Relaxed structures: Cmcm ScGe2(010) on Pnma NiSi(001)

6 cells of ScGe2(010) on 5 of NiSi(001), with [201] along [120]; the film is strained by −0.5% and −2.5% in the plane and +1.5% along its normal. The learned potential PET-MAD placed the film on the substrate, for up to three pairs of terminations. DFT then relaxed up to 6 Å on each side of the interface, with the rest of the substrate held and the rest of the film rigid, and the same atoms of each slab alone.

The interface (48 Ge, 50 Ni, 24 Sc and 50 Si atoms), relaxed in r2SCAN+rVV10:
172
Lattice="-6.657 5.109 0 -3.3285 -10.218 0 0 0 40.32" pbc="T T F"
Si -4.159 -9.282 6.519
Si -7.488 -4.173 6.519
Si -4.159 -4.173 6.519
Si -7.488 0.936 6.519
Si -4.159 0.936 6.519
Ni -5.825 -7.796 6.935
Ni -9.154 -2.687 6.935
Ni -5.825 -2.687 6.935
Ni -2.497 -2.687 6.935
Ni -5.825 2.421 6.935
Ni -9.153 -5.196 7.598
Ni -5.824 -5.196 7.598
Ni -2.496 -5.196 7.598
Ni -5.824 -0.087 7.598
Ni -2.496 -0.087 7.598
Si -7.489 -6.755 8.073
Si -4.161 -6.755 8.073
Si -7.489 -1.646 8.073
Si -4.161 -1.646 8.073
Si -0.832 -1.646 8.073
Si -9.153 -3.497 9.09
Si -5.825 -3.497 9.09
Si -2.496 -3.497 9.09
Si -5.825 1.612 9.09
Si -2.496 1.612 9.09
Ni -7.49 -5.085 9.645
Ni -4.161 -5.085 9.645
Ni -7.49 0.024 9.645
Ni -4.161 0.024 9.645
Ni -0.833 0.024 9.645
Ni -4.161 -7.619 10.306
Ni -7.489 -2.51 10.306
Ni -4.161 -2.51 10.306
Ni -0.832 -2.51 10.306
Ni -4.161 2.599 10.306
Si -5.824 -6.025 10.903
Si -2.496 -6.025 10.903
Si -5.824 -0.916 10.903
Si -2.496 -0.916 10.903
Si -5.824 4.193 10.903
Si -4.161 -9.304 11.817
Si -7.489 -4.195 11.817
Si -4.161 -4.195 11.817
Si -7.489 0.914 11.817
Si -4.161 0.914 11.817
Ni -5.825 -7.705 12.406
Ni -9.153 -2.595 12.406
Ni -5.825 -2.595 12.406
Ni -2.496 -2.595 12.406
Ni -5.825 2.513 12.406
Ni -9.153 -5.15 13.088
Ni -5.825 -5.15 13.088
Ni -2.496 -5.15 13.088
Ni -5.825 -0.041 13.088
Ni -2.496 -0.041 13.088
Si -7.489 -6.749 13.677
Si -4.161 -6.749 13.677
Si -7.489 -1.64 13.677
Si -4.161 -1.64 13.677
Si -0.832 -1.64 13.677
Si -9.152 -3.466 14.606
Si -5.854 -3.481 14.598
Si -2.498 -3.481 14.636
Si -5.806 1.624 14.588
Si -2.482 1.635 14.579
Ni -4.206 -5.076 15.235
Ni -7.494 0.031 15.208
Ni -4.156 0.026 15.154
Ni -0.805 0.058 15.169
Ni -7.49 -5.086 15.253
Ni -4.181 -7.58 15.849
Ni -4.13 2.569 15.831
Ni -7.509 -2.537 15.871
Ni -4.217 -2.518 15.873
Ni -7.412 2.542 15.852
Si -2.431 -0.98 16.356
Si -2.492 -6.035 16.478
Si -5.878 -0.968 16.465
Si -5.837 4.15 16.461
Si -5.853 -6.012 16.575
Si -4.035 0.796 17.329
Si -4.278 -9.038 17.488
Si -7.576 -4.286 17.532
Si -4.3 -4.112 17.491
Si -7.401 0.895 17.54
Ni -2.406 -2.74 17.751
Ni -5.558 2.429 17.913
Ni -6.119 -7.669 18.085
Ni -8.97 -2.564 18.067
Ni -6.237 -2.625 18.184
Si -4.177 -1.662 18.263
Ni -2.668 -5.177 18.591
Ni -9.473 -5.131 18.551
Ni -2.321 -0.218 18.582
Ni -5.69 -0.116 18.62
Ni -5.711 -5.168 18.874
Si -0.728 -1.907 19.003
Si -4.198 -6.965 19.075
Si -7.731 -6.338 19.207
Si -7.527 -1.193 19.406
Ge -4.038 0.303 20.506
Sc -8.003 -3.933 20.669
Sc -4.822 -2.36 20.767
Sc -6.581 1.209 20.782
Sc -6.254 -7.436 21.025
Sc -3.049 -5.635 21.19
Sc -1.413 -0.505 21.185
Ge -5.561 -4.814 21.572
Ge -5.519 3.7 21.569
Ge -3.762 -8.211 21.713
Ge -2.296 -3.042 21.701
Ge -7.238 -1.455 21.834
Ge -5.263 -0.405 22.802
Ge -7.207 -5.64 23.233
Ge -2.215 1.139 23.281
Ge -3.885 -3.964 23.413
Ge -7.19 2.853 23.387
Ge -8.868 -2.252 23.586
Sc -4.741 -6.528 24.024
Sc -6.331 -3.088 24.024
Sc -7.941 0.328 23.996
Sc -4.691 2.003 24.04
Sc -9.669 -4.822 24.057
Sc -3.068 -1.399 24.061
Ge -3.854 -8.21 26.206
Ge -5.518 -4.804 26.206
Ge -2.19 -3.101 26.206
Ge -7.182 -1.398 26.206
Ge -3.854 0.305 26.206
Ge -5.518 3.711 26.206
Ge -6.352 -7.353 26.256
Ge -3.023 -5.65 26.256
Ge -8.016 -3.947 26.256
Ge -4.687 -2.244 26.256
Ge -1.359 -0.541 26.256
Ge -6.352 1.162 26.256
Sc -7.182 -5.65 28.45
Sc -3.853 -3.947 28.45
Sc -8.846 -2.244 28.45
Sc -5.517 -0.541 28.45
Sc -2.189 1.162 28.45
Sc -7.182 2.865 28.45
Ge -4.686 -6.502 29.184
Ge -9.678 -4.799 29.184
Ge -6.35 -3.096 29.184
Ge -3.021 -1.393 29.184
Ge -8.014 0.31 29.184
Ge -4.686 2.013 29.184
Ge -6.349 -7.353 30.876
Ge -3.02 -5.651 30.876
Ge -8.013 -3.947 30.876
Ge -4.684 -2.244 30.876
Ge -1.356 -0.541 30.876
Ge -6.349 1.162 30.876
Sc -3.854 -8.207 31.543
Sc -5.518 -4.801 31.543
Sc -2.189 -3.098 31.543
Sc -7.182 -1.395 31.543
Sc -3.854 0.308 31.543
Sc -5.518 3.714 31.543
Ge -4.685 -6.495 33.828
Ge -7.182 -5.648 33.845
Ge -9.678 -4.792 33.828
Ge -3.854 -3.945 33.845
Ge -6.349 -3.089 33.828
Ge -8.847 -2.242 33.845
Ge -3.021 -1.386 33.828
Ge -5.518 -0.539 33.845
Ge -8.013 0.317 33.828
Ge -2.19 1.164 33.845
Ge -4.685 2.02 33.828
Ge -7.182 2.867 33.845

The strained slab of Cmcm ScGe2(010) alone (48 Ge and 24 Sc atoms), relaxed in r2SCAN+rVV10:
72
Lattice="-6.657 5.109 0 -3.3285 -10.218 0 0 0 28" pbc="T T F"
Ge -3.93 0.279 6.936
Sc -6.476 -7.568 8.229
Sc -4.686 -2.113 8.218
Sc -6.275 1.085 8.237
Sc -3.006 -5.679 8.318
Sc -8.067 -3.888 8.281
Sc -1.587 -0.481 8.279
Ge -5.545 -4.832 8.527
Ge -2.191 -3.117 8.584
Ge -5.612 3.758 8.59
Ge -3.9 -8.193 8.731
Ge -7.186 -1.404 8.857
Ge -4.069 0.221 9.428
Ge -7.192 -5.644 10.292
Ge -3.91 -3.901 10.343
Ge -7.185 2.812 10.366
Ge -8.889 -2.256 10.533
Ge -2.131 1.217 10.585
Sc -4.717 -6.444 11.224
Sc -9.674 -4.844 11.226
Sc -6.389 -3.104 11.236
Sc -8.048 0.295 11.219
Sc -2.984 -1.422 11.286
Sc -4.691 2.097 11.29
Ge -3.851 -8.192 13.395
Ge -6.348 -7.335 13.445
Ge -3.02 -5.632 13.445
Ge -5.515 -4.786 13.395
Ge -8.013 -3.929 13.445
Ge -2.187 -3.083 13.395
Ge -4.684 -2.226 13.445
Ge -7.179 -1.38 13.395
Ge -1.356 -0.523 13.445
Ge -3.851 0.323 13.395
Ge -6.348 1.18 13.445
Ge -5.515 3.729 13.395
Sc -7.178 -5.632 15.639
Sc -3.85 -3.929 15.639
Sc -8.843 -2.226 15.639
Sc -5.514 -0.523 15.639
Sc -2.186 1.18 15.639
Sc -7.178 2.883 15.639
Ge -4.682 -6.483 16.372
Ge -9.675 -4.78 16.372
Ge -6.347 -3.077 16.372
Ge -3.018 -1.374 16.372
Ge -8.011 0.328 16.372
Ge -4.682 2.032 16.372
Ge -6.346 -7.335 18.065
Ge -3.017 -5.632 18.065
Ge -8.01 -3.929 18.065
Ge -4.681 -2.226 18.065
Ge -1.353 -0.523 18.065
Ge -6.346 1.18 18.065
Sc -3.85 -8.189 18.732
Sc -5.515 -4.783 18.732
Sc -2.186 -3.08 18.732
Sc -7.179 -1.377 18.732
Sc -3.85 0.326 18.732
Sc -5.515 3.732 18.732
Ge -4.682 -6.477 21.017
Ge -7.179 -5.629 21.034
Ge -9.674 -4.774 21.017
Ge -3.851 -3.926 21.034
Ge -6.346 -3.071 21.017
Ge -8.844 -2.223 21.034
Ge -3.017 -1.368 21.017
Ge -5.515 -0.52 21.034
Ge -8.01 0.335 21.017
Ge -2.187 1.183 21.034
Ge -4.682 2.038 21.017
Ge -7.179 2.886 21.034

The interface (48 Ge, 50 Ni, 24 Sc and 50 Si atoms), relaxed in r2SCAN+rVV10:
172
Lattice="-6.657 5.109 0 -3.3285 -10.218 0 0 0 40.32" pbc="T T F"
Si -4.159 -9.282 6.575
Si -7.488 -4.173 6.575
Si -4.159 -4.173 6.575
Si -7.488 0.936 6.575
Si -4.159 0.936 6.575
Ni -5.825 -7.796 6.992
Ni -9.154 -2.687 6.992
Ni -5.825 -2.687 6.992
Ni -2.497 -2.687 6.992
Ni -5.825 2.421 6.992
Ni -9.153 -5.196 7.654
Ni -5.824 -5.196 7.654
Ni -2.496 -5.196 7.654
Ni -5.824 -0.087 7.654
Ni -2.496 -0.087 7.654
Si -7.489 -6.755 8.13
Si -4.161 -6.755 8.13
Si -7.489 -1.646 8.13
Si -4.161 -1.646 8.13
Si -0.832 -1.646 8.13
Si -9.153 -3.497 9.147
Si -5.825 -3.497 9.147
Si -2.496 -3.497 9.147
Si -5.825 1.612 9.147
Si -2.496 1.612 9.147
Ni -7.49 -5.085 9.702
Ni -4.161 -5.085 9.702
Ni -7.49 0.024 9.702
Ni -4.161 0.024 9.702
Ni -0.833 0.024 9.702
Ni -4.161 -7.619 10.363
Ni -7.489 -2.51 10.363
Ni -4.161 -2.51 10.363
Ni -0.832 -2.51 10.363
Ni -4.161 2.599 10.363
Si -5.824 -6.025 10.959
Si -2.496 -6.025 10.959
Si -5.824 -0.916 10.959
Si -2.496 -0.916 10.959
Si -5.824 4.193 10.959
Si -4.161 -9.304 11.874
Si -7.489 -4.195 11.874
Si -4.161 -4.195 11.874
Si -7.489 0.914 11.874
Si -4.161 0.914 11.874
Ni -5.825 -7.705 12.462
Ni -9.153 -2.595 12.462
Ni -5.825 -2.595 12.462
Ni -2.496 -2.595 12.462
Ni -5.825 2.513 12.462
Ni -9.153 -5.15 13.145
Ni -5.825 -5.15 13.145
Ni -2.496 -5.15 13.145
Ni -5.825 -0.041 13.145
Ni -2.496 -0.041 13.145
Si -7.489 -6.749 13.733
Si -4.161 -6.749 13.733
Si -7.489 -1.64 13.733
Si -4.161 -1.64 13.733
Si -0.832 -1.64 13.733
Si -2.48 1.619 14.633
Si -9.151 -3.479 14.652
Si -5.832 -3.452 14.651
Si -2.53 -3.483 14.668
Si -5.789 1.639 14.67
Ni -7.453 -5.061 15.238
Ni -7.465 0.045 15.25
Ni -0.822 0.025 15.244
Ni -4.209 -5.069 15.304
Ni -4.173 0.01 15.337
Ni -0.852 -2.512 15.846
Ni -4.167 -7.645 15.876
Ni -7.507 -2.499 15.914
Ni -4.072 2.535 15.904
Ni -4.2 -2.527 15.958
Si -5.77 4.141 16.437
Si -2.498 -5.969 16.504
Si -5.849 -6.059 16.575
Si -5.864 -0.936 16.596
Si -2.479 -0.94 16.554
Si -4.045 -9.416 17.437
Si -7.562 1.043 17.419
Si -7.587 -4.087 17.47
Si -4.23 -4.246 17.566
Si -4.061 0.929 17.628
Ni -5.78 2.398 17.789
Ni -2.709 -7.652 17.922
Ni -5.561 -7.765 18.04
Ni -2.661 -2.577 18.084
Ni -5.77 -2.635 18.171
Ni -9.006 -5.331 18.664
Ni -2.388 -5.056 18.729
Ni -6.131 -5.258 18.771
Ni -2.254 -0.15 18.813
Ni -6.197 -0.11 18.788
Si -4.24 -1.186 19.047
Si -0.652 -1.828 19.116
Si -4.165 -6.374 19.199
Si -7.689 -1.844 19.197
Si -4.158 3.11 19.172
Ge -5.809 -3.372 20.586
Ge -3.304 -4.209 20.897
Ge -9.246 -4.913 21.049
Ge -2.535 -1.479 21.002
Ge -7.586 0.166 21.032
Ge -1.785 0.993 20.974
Ge -6.651 -5.687 21.236
Ge -5.144 -0.468 21.162
Ge -4.245 1.927 21.285
Ge -8.33 -2.448 21.411
Ge -6.733 2.71 21.374
Ge -4.155 -6.786 21.473
Sc -4.274 -2.429 23.113
Sc -5.935 -7.521 23.377
Sc -2.538 -5.789 23.414
Sc -7.577 -4.141 23.37
Sc -0.932 -0.665 23.356
Sc -5.937 1.018 23.431
Ge -5.07 -4.94 24.139
Ge -1.794 -3.211 24.139
Ge -6.711 -1.588 24.142
Ge -3.436 0.125 24.144
Ge -3.414 -8.373 24.175
Ge -5.1 3.573 24.175
Ge -6.753 -5.801 25.819
Ge -3.425 -4.098 25.819
Ge -8.418 -2.396 25.819
Ge -5.089 -0.693 25.819
Ge -1.761 1.01 25.819
Ge -6.754 2.713 25.819
Sc -4.257 -6.654 26.552
Sc -9.25 -4.951 26.552
Sc -5.921 -3.248 26.552
Sc -2.593 -1.545 26.552
Sc -7.585 0.158 26.552
Sc -4.257 1.861 26.552
Ge -3.427 -8.359 28.745
Ge -5.091 -4.953 28.745
Ge -1.762 -3.25 28.745
Ge -6.755 -1.547 28.745
Ge -3.427 0.156 28.745
Ge -5.091 3.562 28.745
Ge -5.924 -7.503 28.796
Ge -2.596 -5.8 28.796
Ge -7.589 -4.097 28.796
Ge -4.26 -2.394 28.796
Ge -0.932 -0.691 28.796
Ge -5.924 1.012 28.796
Sc -6.756 -5.804 30.959
Sc -3.428 -4.101 30.959
Sc -8.421 -2.398 30.959
Sc -5.092 -0.695 30.959
Sc -1.764 1.008 30.959
Sc -6.756 2.711 30.959
Ge -4.261 -6.654 31.722
Ge -9.254 -4.951 31.722
Ge -5.925 -3.248 31.722
Ge -2.597 -1.545 31.722
Ge -7.59 0.158 31.722
Ge -4.261 1.861 31.722
Ge -5.926 -7.505 33.534
Ge -2.597 -5.802 33.534
Ge -7.59 -4.099 33.534
Ge -4.262 -2.396 33.534
Ge -0.933 -0.693 33.534
Ge -5.926 1.01 33.534
Sc -3.43 -8.356 33.81
Sc -5.094 -4.95 33.81
Sc -1.765 -3.247 33.81
Sc -6.758 -1.544 33.81
Sc -3.43 0.159 33.81
Sc -5.094 3.565 33.81

The strained slab of Cmcm ScGe2(010) alone (48 Ge and 24 Sc atoms), relaxed in r2SCAN+rVV10:
72
Lattice="-6.657 5.109 0 -3.3285 -10.218 0 0 0 25.92" pbc="T T F"
Ge -4.243 -6.641 6.606
Ge -6.739 -5.79 6.608
Ge -9.239 -4.938 6.607
Ge -3.41 -4.088 6.611
Ge -5.909 -3.235 6.602
Ge -8.405 -2.383 6.611
Ge -2.58 -1.532 6.606
Ge -5.076 -0.68 6.608
Ge -7.575 0.171 6.607
Ge -1.746 1.021 6.612
Ge -4.245 1.874 6.602
Ge -6.741 2.726 6.612
Sc -5.908 -7.494 8.873
Sc -2.579 -5.791 8.876
Sc -7.572 -4.088 8.873
Sc -4.244 -2.385 8.873
Sc -0.915 -0.682 8.876
Sc -5.908 1.021 8.873
Ge -3.411 -8.346 9.602
Ge -5.076 -4.94 9.603
Ge -1.747 -3.237 9.603
Ge -6.74 -1.534 9.603
Ge -3.412 0.169 9.603
Ge -5.075 3.575 9.603
Ge -6.74 -5.791 11.293
Ge -3.412 -4.088 11.293
Ge -8.404 -2.385 11.293
Ge -5.076 -0.682 11.293
Ge -1.747 1.021 11.293
Ge -6.74 2.724 11.293
Sc -4.244 -6.644 12.027
Sc -9.236 -4.941 12.027
Sc -5.908 -3.238 12.027
Sc -2.579 -1.535 12.027
Sc -7.572 0.168 12.027
Sc -4.244 1.871 12.027
Ge -3.413 -8.349 14.22
Ge -5.078 -4.943 14.22
Ge -1.749 -3.24 14.22
Ge -6.742 -1.537 14.22
Ge -3.413 0.166 14.22
Ge -5.078 3.572 14.22
Ge -5.911 -7.492 14.27
Ge -2.582 -5.789 14.27
Ge -7.575 -4.086 14.27
Ge -4.247 -2.383 14.27
Ge -0.918 -0.68 14.27
Ge -5.911 1.023 14.27
Sc -6.743 -5.794 16.434
Sc -3.415 -4.091 16.434
Sc -8.407 -2.388 16.434
Sc -5.079 -0.685 16.434
Sc -1.75 1.018 16.434
Sc -6.743 2.721 16.434
Ge -4.248 -6.643 17.197
Ge -9.241 -4.94 17.197
Ge -5.912 -3.237 17.197
Ge -2.584 -1.534 17.197
Ge -7.576 0.169 17.197
Ge -4.248 1.872 17.197
Ge -5.913 -7.495 19.008
Ge -2.584 -5.792 19.008
Ge -7.577 -4.089 19.008
Ge -4.248 -2.386 19.008
Ge -0.92 -0.683 19.008
Ge -5.912 1.02 19.008
Sc -3.416 -8.346 19.284
Sc -5.08 -4.94 19.284
Sc -1.752 -3.237 19.284
Sc -6.745 -1.534 19.284
Sc -3.416 0.169 19.284
Sc -5.081 3.575 19.284
